Relaxed structures: amorphous Hf40Al26Y22Sc12 oxide

A learned potential made each cell by melting and quenching, and DFT then relaxed it at 0 K.

A cell of the glass, with its volume free (Al10Hf15O63Sc4Y8), relaxed in r2SCAN+rVV10:
100
Lattice="10.6963 0 0 0 10.6963 0 0 0 10.6963" pbc="T T T"
O 2.044 8.038 0.056
O 9.713 0.525 0.217
Hf 8.112 1.817 0.234
O 5.879 7.054 0.206
Hf 6.959 5.386 0.271
O 0.528 2.563 0.441
Hf 1.624 4.232 0.612
O 3.301 2.821 0.718
O 5.351 4.293 0.897
Al 3.272 1.061 1.012
O 7.842 9.132 1.114
Y 5.792 9.73 1.097
Y 3.999 6.812 1.265
O 6.784 1.082 1.428
O 1.742 0.261 1.451
O 10.45 8.431 1.493
Y 9.92 6.278 1.635
O 3.802 8.998 1.699
Hf 10.679 1.333 1.929
Hf 1.752 8.86 1.931
O 8.985 2.407 2.013
O 3.07 4.984 2.144
O 7.87 5.458 2.064
O 0.49 4.644 2.275
Al 9.037 9.058 2.33
O 4.261 1.216 2.414
Hf 4.363 3.444 2.544
O 2.091 7.147 2.971
O 5.634 7.173 3.029
O 9.383 10.621 3.049
Al 7.27 6.576 3.253
Sc 7.769 1.511 3.36
O 8.587 7.758 3.437
O 2.666 3.061 3.59
O 5.854 2.567 3.798
Hf 1.78 5.097 3.804
O 0.96 9.259 3.837
Al 4.96 1.002 3.972
O 0.417 1.52 4.033
O 6.337 10.638 3.964
O 4.967 4.832 4.351
O 8.157 3.026 4.606
O 7.486 5.628 4.727
O 0.169 6.328 4.71
Al 6.622 4.005 4.762
Hf 4.804 7.152 4.902
Hf 10.499 10.456 4.92
O 3.755 0.764 5.168
Hf 1.5 7.747 5.232
O 3.53 8.702 5.176
Hf 2.05 2.062 5.291
O 1.061 3.962 5.312
O 2.912 6.133 5.272
O 6.642 8.308 5.545
Al 6.938 10.015 5.483
O 8.582 0.096 5.56
Y 8.623 7.168 5.84
Y 9.714 3.659 5.931
O 1.514 0.004 6.087
O 10.397 8.68 6.083
O 3.376 3.246 6.221
Al 3.227 10.104 6.214
Al 4.485 4.677 6.315
O 6.095 3.782 6.458
O 5.288 6.324 6.587
O 6.617 0.183 6.969
O 0.709 2.352 7.043
O 1.88 8.202 7.285
Al 8.317 0.658 7.409
O 8.637 2.388 7.402
Sc 1.895 4.072 7.387
O 8.687 5.055 7.389
O 4.028 10.261 7.747
Al 0.444 9.266 7.759
O 0.726 5.645 7.853
O 3.632 4.977 7.959
O 8.213 7.598 8.036
O 9.742 10.457 8.014
Hf 7.165 3.622 8.137
Y 5.861 7.362 8.504
Sc 5.608 0.432 8.706
Hf 9.657 6.222 8.824
O 5.534 2.536 8.918
O 1.426 10.332 8.922
O 3.811 7.704 8.997
O 10.64 7.981 8.963
Y 0.474 1.497 9.079
O 6.084 5.141 9.055
Hf 1.99 6.83 9.08
O 7.692 0.807 9.213
O 2.195 3.199 9.221
Sc 3.138 9.537 9.442
Hf 4.187 3.898 9.62
O 6.268 9.373 9.557
Y 8.625 9.235 9.768
O 8.026 3.687 10.103
O 4.201 0.275 10.436
O 3.036 5.492 10.37
O 0.399 5.624 10.413
O 8.619 6.55 10.493

A cell of the glass, with its volume free (Al9Hf15O63Sc5Y8), relaxed in r2SCAN+rVV10:
100
Lattice="10.584 0 0 0 10.584 0 0 0 10.584" pbc="T T T"
Hf 9.796 2.218 0.085
O 0.544 0.665 0.305
Sc 4.772 9.628 0.337
Hf 2.2 4.069 0.627
O 2.465 7.974 0.556
O 6.249 3.594 0.661
Hf 8.71 9.952 0.735
O 3.715 5.436 0.8
O 2.965 10.472 0.783
O 8.755 4.087 0.999
O 8.336 7.805 1.04
O 3.129 2.433 1.095
Al 5.356 5.93 1.089
O 5.432 7.757 1.197
Hf 1.246 9.511 1.201
O 8.772 1.251 1.645
O 0.412 3.108 1.628
O 10.505 6.642 1.842
O 5.168 0.171 1.999
O 10.101 9.342 2.255
Y 2.67 6.793 2.407
Hf 7.192 3.9 2.469
Hf 10.176 4.825 2.532
Hf 3.426 1.003 2.57
O 1.831 4.797 2.573
O 7.715 9.677 2.684
O 5.732 5.317 2.755
O 1.466 0.418 2.92
O 8.313 5.683 2.954
Hf 8.711 7.711 3.005
O 1.889 8.64 3.149
Sc 0.175 1.834 3.28
Y 5.606 9.1 3.341
O 6.422 2.362 3.459
O 8.989 3.13 3.499
Hf 7.909 0.967 3.705
O 4.287 7.391 4.006
Al 0.44 9.623 3.97
O 3.425 2.356 4.094
O 9.772 0.391 4.257
O 3.89 10.207 4.259
O 7.088 7.686 4.385
O 10.06 8.109 4.407
O 10.494 5.165 4.496
Y 2.348 4.293 4.741
Hf 5.796 5.987 4.774
Al 2.866 8.437 4.825
O 6.606 10.506 4.852
O 0.632 2.717 5.029
O 2.008 6.683 4.979
Y 4.977 1.369 5.351
O 4.431 4.621 5.445
O 7.406 4.901 5.448
Hf 9.098 3.778 5.5
O 1.385 9.475 5.546
O 7.976 2.099 5.742
Hf 0.149 6.807 5.817
Sc 7.585 9.072 6.018
O 3.449 8.565 6.512
O 8.989 7.753 6.651
Al 0.939 2.465 6.754
O 9.729 5.268 6.793
O 5.752 6.636 6.761
Al 2.388 10.076 6.949
O 8.768 10.376 6.938
O 1.881 3.995 7.02
O 3.904 0.508 7.112
O 6.083 9.196 7.27
O 9.887 2.852 7.371
O 1.438 1.009 7.462
Al 4.743 7.929 7.514
Y 4.306 4.72 7.629
Y 7.825 6.114 7.623
Hf 8.294 1.52 7.732
O 0.729 7.028 7.842
O 6.263 1.399 7.852
Y 10.008 9.149 8.219
Al 5.203 10.47 8.184
Sc 0.356 4.765 8.412
O 3.727 6.577 8.374
O 6.345 4.27 8.543
O 1.779 9.429 8.559
O 4.432 8.889 9.032
O 8.247 7.722 9.147
O 3.816 3.221 9.187
Hf 2.241 7.547 9.195
O 9.083 5.192 9.304
O 9.081 0.436 9.469
Y 2.42 1.234 9.588
Hf 5.657 2.558 9.593
O 8.027 2.669 9.558
O 4.759 0.753 9.727
O 0.911 3.115 9.701
O 1.197 5.764 10.045
Al 7.634 4.411 10.104
O 10.492 8.675 10.353
O 6.694 5.995 10.492
Sc 9.781 6.796 10.5
Al 6.99 7.792 10.484
O 6.856 9.594 10.502

A cell of the glass, with its volume free (Al10Hf15O63Sc4Y8), relaxed in r2SCAN+rVV10:
100
Lattice="10.7411 0 0 0 10.7411 0 0 0 10.7411" pbc="T T T"
O 0.923 2.576 0.274
O 6.452 8.232 0.417
O 7.78 5.219 0.532
O 6.621 2.187 0.579
Al 7.778 7.034 0.595
O 2.495 8.081 0.681
Hf 6.01 4.23 0.803
O 4.581 10.325 0.922
O 1.964 0.224 0.951
O 4.702 5.77 0.99
O 9.353 0.412 1.116
O 2.061 4.936 1.057
O 9.321 7.808 1.103
Sc 0.536 7.087 1.193
O 10.397 5.174 1.516
Al 5.792 9.303 1.603
O 4.399 3.342 1.768
Hf 3.666 1.249 1.902
Hf 7.932 1.427 2.003
O 9.182 3.039 1.986
Al 3.461 4.992 2.125
Hf 0.581 3.371 2.307
O 7.388 6.824 2.423
O 7.246 9.952 2.38
Hf 8.626 5.052 2.622
Hf 2.74 8.655 2.701
O 6.671 4.163 2.786
O 0.746 8.229 2.776
O 2.391 2.496 2.967
O 3.081 6.643 2.965
O 4.945 8.623 2.975
O 5.423 1.438 3.094
Hf 8.71 8.368 3.072
O 3.174 10.587 3.371
Al 5.257 3.224 3.472
O 0.148 1.915 3.664
Y 5.464 6.584 3.674
O 4.184 4.646 3.769
O 9.528 6.699 3.942
O 8.057 1.124 3.989
O 0.991 4.39 4.05
O 9.796 9.628 4.2
O 8.709 4.092 4.351
Y 6.04 10.329 4.403
Hf 9.818 0.751 4.782
O 7.341 8.443 4.758
O 2.248 8.735 4.818
Hf 1.765 2.535 5.034
Y 2.602 5.799 5.02
Sc 0.365 8.209 5.058
O 5.834 3.155 5.197
Al 2.932 10.424 5.161
O 6.794 5.8 5.318
O 3.534 1.444 5.449
Al 7.28 4.119 5.386
O 4.328 6.959 5.489
O 1.257 0.469 5.716
Y 10.071 5.089 5.737
O 4.435 9.688 5.841
O 0.855 6.557 6.053
Al 7.387 7.259 6.097
Al 4.976 2.021 6.244
O 2.75 3.916 6.182
O 6.247 0.78 6.324
O 0.147 2.972 6.283
O 9.21 0.849 6.652
O 8.187 3.908 6.865
O 10.571 9.04 6.883
O 8.771 6.642 7.025
Hf 4.089 8.099 7.056
O 6.2 7.906 7.292
Hf 7.603 0.365 7.704
Hf 0.855 10.542 7.704
Sc 9.608 2.634 7.778
O 4.583 2.743 7.818
Al 3.435 4.212 7.755
O 2.523 9.334 7.75
O 3.653 5.964 7.943
O 8.256 9.434 8.548
Y 9.942 7.854 8.596
O 7.608 2.057 8.673
Y 7.77 5.016 8.726
O 10.329 1.13 8.892
O 2.091 0.924 8.968
O 9.786 4.266 8.988
O 5.923 10.683 9.025
O 2.338 3.955 9.156
O 4.443 8.185 9.224
Hf 6.478 8.629 9.178
Hf 5.691 1.976 9.495
O 5.885 4.098 9.55
O 7.895 7.075 9.524
O 0.495 9.535 9.625
Al 2.368 2.357 9.899
O 0.747 6.546 9.875
Y 3.066 9.847 10.014
Y 3.217 6.392 10.105
Sc 0.522 4.603 10.222
O 3.92 1.87 10.533
Hf 0.191 0.485 10.717

A cell of the glass, with its volume free (Al9Hf14O61Sc5Y8), relaxed in r2SCAN+rVV10:
97
Lattice="10.4597 0 0 0 10.4597 0 0 0 10.4597" pbc="T T T"
O 4.153 3.204 0.637
O 2.753 8.091 0.587
O 9.434 0.065 0.727
O 1.519 3.753 0.707
Y 2.465 5.833 0.821
O 4.75 6.3 0.796
O 1.539 1.092 0.864
O 7.413 6.57 0.886
Hf 3.004 10.022 0.943
Sc 8.038 1.663 0.953
O 7.9 3.786 1.126
Hf 8.265 8.335 1.212
O 7.152 10.052 1.541
Y 5.851 4.336 1.628
O 0.625 6.434 1.859
Sc 2.657 2.655 2.046
Y 10.013 4.463 1.971
Hf 0.054 0.406 2.45
O 3.793 0.856 2.403
O 9.494 2.223 2.379
Al 4.769 7.13 2.413
O 4.683 8.887 2.38
O 6.636 2.008 2.587
O 9.828 8.852 2.718
O 1.767 9.453 2.689
Hf 5.735 0.139 2.832
O 3.183 6.509 2.855
Al 0.908 7.834 2.852
O 4.109 3.756 3.158
O 5.866 5.966 3.236
O 7.819 7.688 3.24
O 1.513 3.997 3.314
O 1.409 1.519 3.56
O 8.772 4.828 3.807
Al 7.486 6.1 3.95
O 9.076 0.382 4.003
Sc 8.127 2.374 4.08
Al 8.381 9.159 4.068
Y 2.851 0.118 4.411
Al 5.025 2.964 4.442
Hf 2.915 5.289 4.402
O 6.64 9.781 4.441
O 1.224 7.172 4.489
O 4.954 1.224 4.679
Al 1.125 2.864 4.719
O 6.603 3.585 4.859
O 9.903 2.629 5.304
O 4.057 3.915 5.616
O 4.008 6.534 5.63
O 9.172 8.712 5.595
O 1.467 4.447 5.704
O 7.574 6.113 5.737
O 1.156 9.949 5.847
Al 5.891 0.246 5.974
O 7.507 1.254 6.031
O 2.208 1.892 5.964
Y 9.384 4.646 6.085
Y 9.624 0.533 6.247
Hf 0.67 7.98 6.197
O 3.982 9.916 6.222
Y 5.898 4.771 6.689
Hf 4.413 8.004 6.893
O 10.296 6.321 7.04
O 6.2 9.187 7.025
Hf 2.63 3.474 7.165
Y 7.888 7.769 7.213
O 2.387 8.171 7.383
Sc 2.28 0.205 7.521
O 7.852 3.483 7.586
O 5.608 1.183 7.677
O 5.818 6.688 7.71
Al 7.361 1.726 7.834
O 10.016 8.547 7.974
O 0.446 0.967 8.115
O 4.34 3.942 8.131
O 0.96 3.863 8.211
O 8.367 0.262 8.29
O 2.818 1.935 8.641
O 8.183 6.088 8.676
O 4.412 8.319 8.983
Sc 5.895 9.926 9.034
Hf 10.235 6.585 9.125
O 1.78 6.517 9.295
Al 2.594 8.103 9.252
Hf 10.043 10.004 9.342
Hf 4.764 2.425 9.417
O 1.811 9.728 9.392
Hf 8.154 4.147 9.598
O 6.826 2.038 9.674
Hf 0.91 2.547 9.663
O 7.138 8.524 9.694
O 6.179 4.643 9.76
Hf 6.112 6.696 9.781
O 9.415 2.434 9.91
O 4.51 0.388 10.209
O 9.868 5.028 10.258
O 9.837 8.117 10.395

A cell of the glass, with its volume free (Al10Hf15O63Sc4Y8), relaxed in r2SCAN+rVV10:
100
Lattice="10.8542 0 0 0 10.8542 0 0 0 10.8542" pbc="T T T"
Al 6.359 4.842 0.043
O 9.808 5.156 0.016
Y 6.236 8.065 0.13
Al 3.951 2.624 0.333
O 2.459 3.62 0.292
O 3.119 0.902 0.433
Sc 3.391 5.439 0.625
O 5.659 10.112 0.578
O 5.299 6.252 0.819
O 0.06 0.103 1.011
Al 0.95 3.115 1.018
O 9.877 8.334 1.201
Hf 10.679 6.551 1.252
Hf 8.902 4.026 1.437
O 1.958 6.674 1.377
O 2.365 9.179 1.602
O 6.753 4.494 1.821
Al 10.009 9.837 2.029
Hf 1.836 0.14 2.089
Hf 5.192 0.51 2.06
O 4.358 2.684 2.111
O 0.145 4.28 2.083
O 6.83 7.753 2.25
O 8.945 5.826 2.358
O 1.431 2.179 2.535
O 8.426 10.354 2.493
O 3.713 5.276 2.61
O 6.61 1.764 2.654
O 9.154 2.476 2.682
Al 5.895 3.306 2.765
Hf 5.639 6.231 2.98
O 3.529 0.238 3.193
Al 7.45 9.061 3.193
O 0.259 6.987 3.306
Hf 2.386 6.733 3.43
O 0.34 10.144 3.399
O 6.035 10.124 3.541
O 4.365 7.57 3.661
Hf 10.744 2.88 3.874
Y 7.95 0.994 4.124
Y 3.247 3.402 4.066
O 5.388 4.297 4.122
Hf 9.183 6.494 4.229
O 8.665 8.46 4.339
O 7.112 6.023 4.523
O 2.22 5.27 4.724
O 9.854 4.463 4.822
O 2.24 8.235 4.777
Y 4.082 9.566 4.757
Hf 0.523 9.058 5.124
O 9.766 1.669 5.153
O 1.445 2.864 5.3
O 7.142 2.918 5.311
O 4.206 1.737 5.556
Al 6.581 4.607 5.56
O 10.537 7.097 5.715
O 1.836 10.358 6.032
O 7.016 0.496 6.082
Y 0.661 4.956 6.279
Sc 8.871 2.963 6.439
O 5.131 9.051 6.548
Hf 5.757 1.987 6.825
O 5.327 4.076 6.79
Y 2.337 1.534 6.881
O 7.835 5.1 6.917
O 10.72 9.224 7.147
Al 10.015 7.627 7.326
O 8.338 7.927 7.508
O 10.332 3.545 7.56
Y 7.316 9.894 7.603
O 4.86 6.382 7.699
O 2.194 4.951 7.862
Sc 6.874 6.631 7.884
Al 1.43 9.849 7.941
O 7.552 2.628 8.043
O 2.098 8.003 8.023
O 10.666 6.178 8.074
Hf 4.171 8.245 8.078
O 0.785 0.784 8.208
O 3.248 10.417 8.231
O 3.942 2.478 8.252
Hf 4.071 4.548 8.333
O 5.911 0.56 8.532
Al 1.49 6.401 8.788
O 6.157 8.462 8.845
Y 9.066 4.568 8.963
O 8.682 0.266 9.429
Sc 7.241 1.68 9.741
O 7.144 5.96 9.745
O 3.088 6.389 9.74
Hf 4.403 0.046 9.838
O 1.026 9.743 9.772
Hf 10.61 0.602 9.892
O 3.993 8.844 10.101
O 0.633 7.043 10.224
O 4.804 4.135 10.306
O 7.708 3.508 10.628
O 10.646 2.466 10.713
Hf 2.104 8.323 10.716
O 5.433 1.653 10.851

A cell of the glass, with its volume free (Al9Hf14O61Sc5Y8), relaxed in r2SCAN+rVV10:
97
Lattice="10.6342 0 0 0 10.6342 0 0 0 10.6342" pbc="T T T"
Hf 4.421 3.723 0.038
O 5.526 5.467 0.121
O 6.193 2.745 0.194
O 0.082 6.078 0.187
O 3.617 1.832 0.44
O 2.694 4.787 0.371
O 0.368 8.795 0.364
O 10.606 0.649 0.808
Y 5.556 0.736 0.915
O 0.128 3.588 1.049
O 7.898 5.117 1.229
O 8.32 9.541 1.329
O 3.017 7.572 1.388
O 8.337 2.143 1.498
O 6.235 7.624 1.494
Al 10.053 9.655 1.525
Al 10.054 2.131 1.622
O 3.901 10.077 1.768
Sc 9.85 5.304 1.899
Y 2.183 0.775 1.966
Hf 2.903 5.759 2.121
O 4.452 4.19 2.192
Hf 6.095 5.583 2.234
O 9.604 7.292 2.328
Hf 7.826 8.202 2.742
O 5.847 1.494 2.907
Al 7.467 2.268 3.013
Hf 4.341 8.59 3.035
O 0.237 9.784 3.049
O 1.201 5.524 3.097
O 0.161 1.792 3.184
O 4.515 6.458 3.213
O 6.799 3.891 3.53
O 6.245 9.33 3.464
O 2.997 2.122 3.741
O 9.421 4.558 3.807
O 7.202 6.451 3.759
Y 0.484 7.673 3.867
Sc 4.806 3.125 3.972
O 2.694 8.017 4.115
O 7.995 1.008 4.17
Al 6.081 0.233 4.455
Y 0.637 3.56 4.515
O 8.716 8.836 4.458
O 4.232 10.196 4.532
Hf 9.89 0.268 4.627
Al 7.913 4.992 4.656
O 1.441 10.586 5.197
O 5.461 1.717 5.353
Hf 3.103 0.944 5.458
Al 3.324 7.324 5.627
O 10.144 1.985 5.738
Sc 7.157 7.941 5.707
O 5.086 7.654 5.81
O 5.008 4.034 5.91
O 2.495 5.791 5.882
O 7.781 3.788 6.032
O 0.57 7.507 5.986
O 6.476 10.044 6.026
O 8.134 6.234 6.06
O 2.134 2.643 6.33
Al 6.302 2.88 6.428
O 9.785 10.068 6.483
O 0.067 4.452 6.552
Sc 1.051 9.282 6.762
Al 0.934 6.066 6.989
O 3.009 8.468 6.987
Y 3.286 4.27 7.239
Hf 4.905 9.231 7.256
O 3.928 0.462 7.375
Hf 8.767 4.931 7.485
Hf 0.211 2.396 7.551
Y 7.995 10.503 7.619
O 7.009 1.958 7.762
O 6.812 8.507 7.817
O 1.252 0.572 7.947
O 10.066 6.383 8.023
O 1.924 5.633 8.446
O 0.877 8.612 8.669
O 9.482 1.226 8.803
O 4.267 3.042 8.789
O 9.739 3.637 8.84
O 7.345 4.357 8.908
Hf 2.997 1.335 8.988
O 1.668 2.825 9.005
O 4.682 9.032 9.323
O 9.035 9.31 9.285
Hf 0.154 10.418 9.53
Hf 7.753 2.342 9.568
Hf 9.967 7.492 9.648
O 8.028 6.872 9.79
O 6.947 0.377 9.851
Sc 0.919 4.499 9.957
Y 2.7 8.385 10.044
Y 6.874 8.706 10.071
O 2.204 10.545 10.225
Al 7.221 5.426 10.276
